Relaxed structures from a DFT study of Mo on W's site at the 1/2⟨111⟩ 71° mixed dislocation in W (Im-3m)

They can include metastable forms and reference structures, such as a clean host or a free molecule. Learned potentials proposed many of the starting structures, and made any amorphous part.

The defect in the dipole's cell (MoW608), relaxed in PBEsol with the first 426 atoms held:
609
Lattice="37.532 0 -0.4553 1.2473 31.2353 0.4388 0 0 8.1959" pbc="T T T"
W 36.922 8.81 -0.157
W 33.022 10.916 -0.154
W 36.726 13.341 -0.213
W 25.342 1.913 -0.13
W 33.29 2.059 -0.055
W 29.279 4.149 -0.1
W 21.42 4.219 -0.142
W 37.208 4.397 -0.07
W 25.363 6.362 -0.116
W 33.159 6.452 -0.11
W 17.566 6.561 -0.118
W 29.231 8.595 -0.12
W 21.526 8.669 -0.101
W 25.385 10.83 -0.106
W 17.797 11.057 -0.054
W 29.192 13.066 -0.135
W 21.614 13.177 -0.065
W 37.399 0.061 0.01
W 13.908 8.953 -0.039
W 6.756 9.249 0.12
W 10.371 11.446 0.058
W 2.994 11.273 0.212
W 26.29 24.372 0.174
W 22.369 26.709 0.159
W 22.564 31.059 0.244
W 3.523 6.744 0.343
W 26.559 28.706 0.284
W 30.724 26.583 0.443
W 30.574 30.956 0.372
W 3.838 2.419 0.469
W 34.691 28.949 0.456
W 7.907 4.784 0.565
W 35.304 20.107 0.642
W 34.958 24.601 0.555
W 20.04 2.066 0.737
W 11.978 2.424 0.666
W 35.546 11.012 0.735
W 35.432 15.554 0.689
W 31.661 17.626 0.715
W 31.445 22.164 0.694
W 27.98 1.911 0.811
W 24.043 4.155 0.781
W 31.907 4.207 0.823
W 16.131 4.413 0.751
W 27.957 6.356 0.797
W 20.171 6.474 0.792
W 35.771 6.537 0.798
W 12.288 6.76 0.789
W 24.091 8.611 0.802
W 31.803 8.641 0.783
W 16.423 8.842 0.838
W 27.934 10.818 0.79
W 20.313 10.959 0.836
W 24.13 13.098 0.822
W 31.718 13.124 0.751
W 27.919 15.289 0.785
W 24.166 17.601 0.849
W 27.91 19.725 0.782
W 35.968 2.169 0.872
W 12.826 11.303 0.92
W 20.399 15.504 0.876
W 24.369 22.143 0.865
W 9.076 9.259 1.008
W 1.271 26.945 0.972
W 5.451 11.428 1.072
W 1.678 13.475 1.123
W 1.591 18.018 1.079
W 25.101 26.576 1.12
W 21.138 28.942 1.104
W 1.912 8.925 1.174
W 25.244 30.956 1.188
W 2.36 4.516 1.311
W 6.277 6.861 1.318
W 29.261 28.708 1.277
W 33.258 31.059 1.315
W 2.561 0.18 1.399
W 6.558 2.53 1.437
W 29.542 24.377 1.395
W 33.459 26.722 1.402
W 37.383 29.07 1.386
W 37.806 20.226 1.523
W 33.908 22.313 1.539
W 37.581 24.701 1.46
W 14.682 2.297 1.61
W 10.719 4.663 1.593
W 34.229 13.221 1.635
W 37.92 15.684 1.569
W 34.142 17.763 1.59
W 30.37 19.81 1.641
W 22.698 1.971 1.667
W 30.627 1.967 1.747
W 26.66 4.128 1.707
W 18.784 4.309 1.671
W 34.549 4.293 1.742
W 22.768 6.404 1.702
W 30.556 6.389 1.712
W 14.949 6.658 1.708
W 26.66 8.584 1.707
W 18.968 8.748 1.732
W 34.368 8.715 1.682
W 30.483 10.849 1.685
W 22.843 10.88 1.731
W 26.659 13.057 1.709
W 30.436 15.331 1.663
W 26.661 17.521 1.716
W 26.745 21.979 1.705
W 11.452 9.096 1.848
W 15.3 11.17 1.795
W 19.111 13.28 1.779
W 22.894 15.396 1.759
W 22.994 19.936 1.793
W 7.911 11.514 1.931
W 23.532 24.479 1.924
W 4.376 9.074 2.019
W 4.16 13.613 1.998
W 23.842 28.814 2.048
W 19.877 31.177 2.043
W 0.517 11.131 2.072
W 27.912 26.455 2.149
W 27.909 30.916 2.146
W 0.861 6.637 2.158
W 31.981 28.82 2.245
W 35.952 31.177 2.249
W 1.129 2.289 2.257
W 5.096 4.655 2.27
W 36.144 26.841 2.329
W 9.261 2.533 2.429
W 36.43 22.428 2.415
W 32.297 24.494 2.371
W 17.369 2.176 2.541
W 9.531 6.867 2.54
W 36.726 13.341 2.519
W 32.94 15.429 2.542
W 36.627 17.897 2.471
W 32.826 19.965 2.501
W 25.342 1.913 2.602
W 29.279 4.149 2.632
W 21.42 4.219 2.59
W 13.451 4.529 2.555
W 25.363 6.362 2.616
W 33.159 6.452 2.622
W 17.566 6.561 2.614
W 29.231 8.595 2.612
W 21.526 8.669 2.631
W 36.922 8.81 2.575
W 25.385 10.83 2.626
W 33.022 10.916 2.578
W 29.192 13.066 2.597
W 25.4 15.314 2.639
W 29.167 17.53 2.582
W 29.065 21.989 2.593
W 37.399 0.061 2.742
W 33.29 2.059 2.677
W 37.208 4.397 2.662
W 13.908 8.953 2.693
W 17.797 11.057 2.678
W 21.614 13.177 2.667
W 21.683 17.723 2.705
W 25.449 19.793 2.655
W 10.371 11.446 2.79
W 2.529 29.18 2.769
W 6.756 9.249 2.852
W 2.994 11.273 2.944
W 2.88 15.809 2.904
W 26.289 24.372 2.905
W 22.369 26.709 2.891
W 26.559 28.706 3.016
W 22.564 31.059 2.976
W 3.523 6.744 3.075
W 30.574 30.956 3.104
W 3.838 2.419 3.201
W 30.724 26.583 3.175
W 34.69 28.949 3.188
W 7.907 4.784 3.297
W 34.958 24.601 3.287
W 11.978 2.424 3.398
W 35.432 15.554 3.421
W 31.661 17.626 3.447
W 35.304 20.107 3.374
W 31.445 22.164 3.426
W 27.98 1.911 3.543
W 20.04 2.066 3.469
W 24.043 4.155 3.513
W 16.131 4.413 3.483
W 27.957 6.356 3.529
W 20.171 6.474 3.524
W 35.771 6.537 3.53
W 12.288 6.76 3.521
W 24.091 8.611 3.534
W 31.803 8.641 3.515
W 27.934 10.818 3.522
W 35.546 11.012 3.467
W 31.718 13.124 3.483
W 27.919 15.289 3.517
W 27.909 19.725 3.514
W 35.968 2.169 3.604
W 31.907 4.207 3.555
W 16.423 8.842 3.57
W 20.313 10.959 3.568
W 24.13 13.098 3.554
W 20.399 15.504 3.608
W 24.166 17.601 3.581
W 24.369 22.143 3.597
W 9.076 9.259 3.741
W 12.826 11.303 3.652
W 1.271 26.945 3.704
W 5.451 11.428 3.804
W 1.591 18.018 3.811
W 21.138 28.942 3.835
W 1.912 8.925 3.906
W 1.678 13.475 3.855
W 25.101 26.576 3.852
W 25.244 30.956 3.92
W 2.36 4.516 4.043
W 6.277 6.861 4.05
W 29.261 28.708 4.009
W 33.258 31.059 4.047
W 2.561 0.18 4.131
W 29.542 24.378 4.127
W 33.459 26.722 4.134
W 37.383 29.07 4.118
W 6.558 2.53 4.169
W 37.581 24.701 4.192
W 14.682 2.297 4.342
W 10.719 4.663 4.325
W 37.92 15.684 4.301
W 34.142 17.763 4.322
W 37.806 20.226 4.255
W 33.908 22.313 4.271
W 22.698 1.971 4.399
W 26.66 4.128 4.439
W 18.784 4.309 4.403
W 22.768 6.404 4.434
W 30.556 6.389 4.444
W 14.949 6.658 4.44
W 26.66 8.584 4.439
W 34.368 8.715 4.414
W 30.483 10.849 4.417
W 26.659 13.057 4.441
W 34.229 13.221 4.367
W 30.436 15.331 4.395
W 26.661 17.521 4.448
W 30.37 19.81 4.373
W 26.745 21.979 4.436
W 30.627 1.967 4.479
W 34.549 4.293 4.474
W 18.968 8.748 4.464
W 22.843 10.88 4.463
W 15.3 11.17 4.526
W 19.111 13.28 4.511
W 22.894 15.396 4.491
W 22.995 19.936 4.525
W 11.452 9.096 4.58
W 7.911 11.514 4.663
W 4.16 13.613 4.73
W 23.532 24.479 4.656
W 4.376 9.074 4.751
W 0.517 11.131 4.804
W 23.842 28.814 4.78
W 19.877 31.177 4.775
W 0.861 6.637 4.89
W 27.912 26.455 4.881
W 27.908 30.916 4.878
W 1.129 2.289 4.989
W 5.096 4.655 5.002
W 31.981 28.82 4.977
W 35.952 31.177 4.981
W 36.43 22.428 5.147
W 32.297 24.494 5.102
W 36.144 26.841 5.061
W 9.261 2.533 5.161
W 36.627 17.897 5.203
W 32.826 19.965 5.233
W 25.342 1.913 5.334
W 17.369 2.176 5.273
W 21.42 4.219 5.322
W 13.451 4.529 5.287
W 25.363 6.362 5.348
W 17.566 6.561 5.346
W 9.53 6.866 5.272
W 29.231 8.595 5.344
W 36.922 8.81 5.307
W 33.022 10.916 5.31
W 29.192 13.066 5.329
W 36.726 13.341 5.251
W 32.94 15.429 5.274
W 29.167 17.53 5.314
W 29.065 21.989 5.325
W 33.29 2.059 5.409
W 29.279 4.149 5.364
W 37.207 4.397 5.394
W 33.159 6.452 5.354
W 21.526 8.669 5.363
W 13.908 8.953 5.425
W 25.385 10.83 5.358
W 17.797 11.057 5.41
W 21.614 13.177 5.399
W 25.4 15.314 5.371
W 21.683 17.723 5.437
W 25.449 19.793 5.387
W 37.399 0.061 5.474
W 10.371 11.446 5.522
W 2.529 29.18 5.501
W 6.756 9.249 5.584
W 2.88 15.809 5.636
W 26.29 24.372 5.637
W 22.369 26.709 5.623
W 2.994 11.273 5.676
W 26.559 28.706 5.748
W 22.564 31.059 5.708
W 3.523 6.744 5.807
W 30.574 30.956 5.836
W 3.838 2.419 5.933
W 30.724 26.583 5.907
W 34.69 28.949 5.92
W 7.907 4.784 6.029
W 34.958 24.601 6.019
W 11.978 2.424 6.13
W 35.304 20.107 6.106
W 20.04 2.066 6.201
W 24.043 4.155 6.245
W 16.131 4.413 6.215
W 31.803 8.641 6.246
W 35.546 11.012 6.199
W 31.718 13.124 6.215
W 27.919 15.289 6.249
W 35.432 15.554 6.153
W 31.661 17.626 6.179
W 27.909 19.725 6.246
W 31.445 22.164 6.158
W 27.98 1.911 6.275
W 35.968 2.169 6.336
W 31.907 4.207 6.287
W 27.957 6.356 6.261
W 20.171 6.474 6.256
W 35.771 6.537 6.262
W 12.288 6.76 6.253
W 24.091 8.611 6.266
W 16.423 8.842 6.302
W 27.934 10.818 6.254
W 20.313 10.959 6.3
W 24.13 13.098 6.286
W 20.399 15.504 6.34
W 24.166 17.601 6.313
W 24.369 22.143 6.329
W 12.826 11.303 6.384
W 1.271 26.945 6.436
W 9.076 9.26 6.472
W 5.451 11.428 6.536
W 1.591 18.018 6.543
W 1.912 8.925 6.638
W 1.678 13.475 6.587
W 25.101 26.576 6.584
W 21.138 28.942 6.567
W 29.261 28.708 6.741
W 25.244 30.956 6.652
W 2.36 4.516 6.775
W 6.277 6.861 6.782
W 33.258 31.059 6.779
W 2.561 0.18 6.863
W 6.558 2.53 6.901
W 29.542 24.377 6.859
W 37.581 24.701 6.924
W 33.459 26.722 6.866
W 37.383 29.07 6.85
W 37.92 15.684 7.033
W 37.806 20.226 6.987
W 33.908 22.313 7.003
W 22.698 1.971 7.132
W 14.682 2.297 7.074
W 18.784 4.309 7.135
W 10.719 4.663 7.057
W 34.368 8.715 7.146
W 30.483 10.849 7.149
W 34.229 13.221 7.099
W 30.436 15.331 7.127
W 34.142 17.763 7.054
W 30.37 19.81 7.105
W 30.627 1.967 7.211
W 26.66 4.128 7.171
W 34.549 4.293 7.206
W 22.768 6.404 7.166
W 30.556 6.389 7.176
W 14.949 6.658 7.172
W 26.66 8.584 7.171
W 18.968 8.748 7.196
W 22.843 10.88 7.195
W 26.659 13.057 7.173
W 19.111 13.28 7.243
W 22.894 15.396 7.223
W 26.661 17.521 7.18
W 26.745 21.979 7.169
W 11.452 9.096 7.312
W 15.3 11.17 7.259
W 22.995 19.936 7.257
W 7.911 11.514 7.395
W 23.532 24.479 7.388
W 4.376 9.074 7.483
W 0.517 11.131 7.536
W 4.16 13.613 7.462
W 23.842 28.814 7.512
W 19.877 31.177 7.507
W 0.861 6.637 7.622
W 27.912 26.455 7.613
W 27.909 30.916 7.61
W 1.129 2.289 7.721
W 5.096 4.655 7.734
W 31.981 28.82 7.709
W 35.952 31.177 7.713
W 32.297 24.494 7.835
W 36.144 26.841 7.793
W 9.261 2.532 7.893
W 36.627 17.897 7.935
W 36.43 22.428 7.879
W 17.369 2.176 8.005
W 13.451 4.529 8.019
W 9.531 6.866 8.004
W 32.94 15.429 8.006
W 29.167 17.53 8.046
W 32.826 19.965 7.965
W 25.4 15.314 8.103
W 25.449 19.793 8.119
W 29.065 21.989 8.057
W 21.683 17.723 8.169
W 2.529 29.18 8.234
W 2.88 15.809 8.368
W 6.654 13.709 0.132
W 7.911 0.322 0.568
W 15.943 0.062 0.672
W 16.62 13.393 0.892
W 16.709 17.96 0.935
W 20.52 20.069 0.919
W 9.16 13.718 0.997
W 12.926 15.844 0.956
W 9.163 18.184 1.004
W 5.338 20.391 1.029
W 12.977 20.359 0.983
W 1.452 22.523 1.032
W 16.851 22.491 0.981
W 9.161 22.655 1.008
W 20.871 24.581 1.006
W 13.052 24.836 1.013
W 5.265 24.85 1.003
W 17.036 26.93 1.043
W 9.161 27.11 1.007
W 5.193 29.272 0.968
W 13.122 29.267 1.047
W 5.385 15.908 1.051
W 10.575 0.282 1.526
W 15.421 15.735 1.838
W 19.2 17.846 1.822
W 11.655 13.639 1.864
W 7.902 15.951 1.929
W 11.69 18.142 1.892
W 15.507 20.28 1.878
W 7.887 20.421 1.924
W 19.397 22.397 1.875
W 4.018 22.598 1.932
W 11.729 22.629 1.91
W 15.649 24.765 1.922
W 7.864 24.883 1.917
W 3.913 27.032 1.891
W 11.777 27.083 1.933
W 7.84 29.327 1.903
W 4.103 18.115 1.963
W 19.689 26.826 1.963
W 15.78 29.173 1.978
W 5.245 0.282 2.342
W 13.256 0.18 2.47
W 14.137 13.516 2.74
W 17.91 15.62 2.723
W 10.42 15.926 2.807
W 14.207 18.062 2.78
W 6.629 18.174 2.849
W 18.024 20.183 2.768
W 10.436 20.41 2.819
W 21.912 22.286 2.753
W 6.59 22.644 2.835
W 14.293 22.57 2.814
W 18.255 24.678 2.831
W 2.661 24.786 2.824
W 10.458 24.876 2.83
W 6.541 27.091 2.815
W 10.478 29.326 2.844
W 6.654 13.709 2.864
W 2.799 20.323 2.869
W 14.401 27.02 2.856
W 18.451 29.063 2.905
W 7.911 0.322 3.3
W 15.943 0.062 3.404
W 16.62 13.393 3.624
W 9.16 13.718 3.729
W 12.926 15.844 3.687
W 16.709 17.96 3.667
W 9.162 18.183 3.736
W 20.52 20.069 3.651
W 12.977 20.36 3.716
W 16.852 22.491 3.713
W 9.162 22.655 3.74
W 20.871 24.581 3.737
W 13.052 24.834 3.746
W 5.264 24.85 3.735
W 9.16 27.111 3.74
W 5.193 29.272 3.7
W 5.385 15.908 3.783
W 5.338 20.391 3.761
W 1.452 22.524 3.764
W 17.037 26.93 3.775
W 13.122 29.267 3.779
W 10.575 0.283 4.258
W 11.655 13.639 4.596
W 15.42 15.736 4.57
W 19.2 17.846 4.554
W 11.691 18.142 4.624
W 15.507 20.28 4.61
W 19.398 22.396 4.607
W 11.73 22.629 4.646
W 7.864 24.883 4.649
W 3.913 27.032 4.623
W 7.84 29.328 4.635
W 7.902 15.951 4.661
W 4.103 18.115 4.695
W 7.887 20.421 4.656
W 4.019 22.598 4.664
W 15.649 24.765 4.654
W 19.689 26.826 4.695
W 11.777 27.084 4.665
W 15.78 29.173 4.71
W 5.245 0.282 5.074
W 13.256 0.18 5.201
W 14.137 13.515 5.472
W 17.91 15.62 5.455
W 10.42 15.926 5.539
W 14.206 18.063 5.512
W 18.023 20.183 5.5
W 21.912 22.286 5.485
W 14.294 22.57 5.547
W 6.541 27.09 5.547
W 6.654 13.709 5.596
W 6.629 18.174 5.581
W 2.799 20.323 5.6
W 10.435 20.41 5.552
W 6.591 22.644 5.567
W 18.254 24.678 5.563
W 2.661 24.786 5.556
W 10.457 24.878 5.563
W 14.4 27.019 5.589
W 18.452 29.063 5.637
W 10.479 29.326 5.576
W 7.911 0.322 6.032
W 15.943 0.062 6.136
W 16.62 13.393 6.356
W 12.926 15.844 6.42
W 16.709 17.96 6.399
W 20.521 20.069 6.383
W 12.976 20.362 6.448
W 16.852 22.491 6.446
W 5.193 29.272 6.432
W 9.16 13.718 6.461
W 5.385 15.908 6.515
W 9.162 18.183 6.468
W 5.339 20.391 6.493
W 1.453 22.524 6.496
W 9.164 22.655 6.473
W 20.871 24.581 6.47
W 13.051 24.833 6.478
W 5.265 24.851 6.467
W 17.037 26.93 6.507
W 9.16 27.11 6.472
W 13.122 29.267 6.511
W 10.575 0.282 6.99
W 11.655 13.639 7.328
W 15.421 15.735 7.302
W 19.2 17.846 7.286
W 15.506 20.281 7.342
W 19.398 22.397 7.34
W 7.902 15.951 7.393
W 4.103 18.115 7.427
W 11.691 18.143 7.356
W 7.888 20.422 7.388
W 4.018 22.598 7.396
Mo 11.73 22.629 7.377
W 15.648 24.765 7.386
W 7.865 24.882 7.381
W 19.689 26.826 7.427
W 3.913 27.032 7.355
W 11.777 27.083 7.397
W 15.78 29.173 7.442
W 7.84 29.327 7.367
W 5.246 0.282 7.806
W 13.256 0.18 7.933
W 14.137 13.516 8.204
W 17.91 15.62 8.187
W 14.206 18.062 8.243
W 18.023 20.183 8.232
W 21.912 22.286 8.217
W 10.42 15.926 8.27
W 6.629 18.174 8.313
W 2.799 20.323 8.332
W 10.437 20.412 8.283
W 6.59 22.644 8.299
W 14.291 22.57 8.278
W 18.254 24.678 8.295
W 2.661 24.787 8.288
W 10.459 24.875 8.294
W 14.401 27.02 8.32
W 6.541 27.09 8.278
W 10.479 29.326 8.308
W 18.452 29.063 8.369
